Relaxed surfaces of TiHfSi3Se (Cmcm)

Miller indices refer to the conventional cell with roughly a = 3.5 Å, b = 31.0 Å, c = 3.6 Å. A slab's termination, or an adsorbate's site, needn't be the most stable one. Unless it was free, the lattice is the bulk crystal's, which may come from another functional.

A (010) slab (2 Hf, 2 Se, 6 Si and 2 Ti atoms), relaxed in r2SCAN:
12
Lattice="3.5258 0 0 0 3.5436 0 0 0 28.3396" pbc="T T F"
Se 0 0.886 7.459
Hf 1.763 2.658 8.644
Si 1.763 0.886 10.764
Si 0 2.658 10.765
Ti 0 0.886 12.77
Si 1.763 2.658 13.375
Si 1.763 0.886 14.965
Ti 0 2.658 15.57
Si 0 0.886 17.574
Si 1.763 2.658 17.575
Hf 1.763 0.886 19.695
Se 0 2.658 20.88
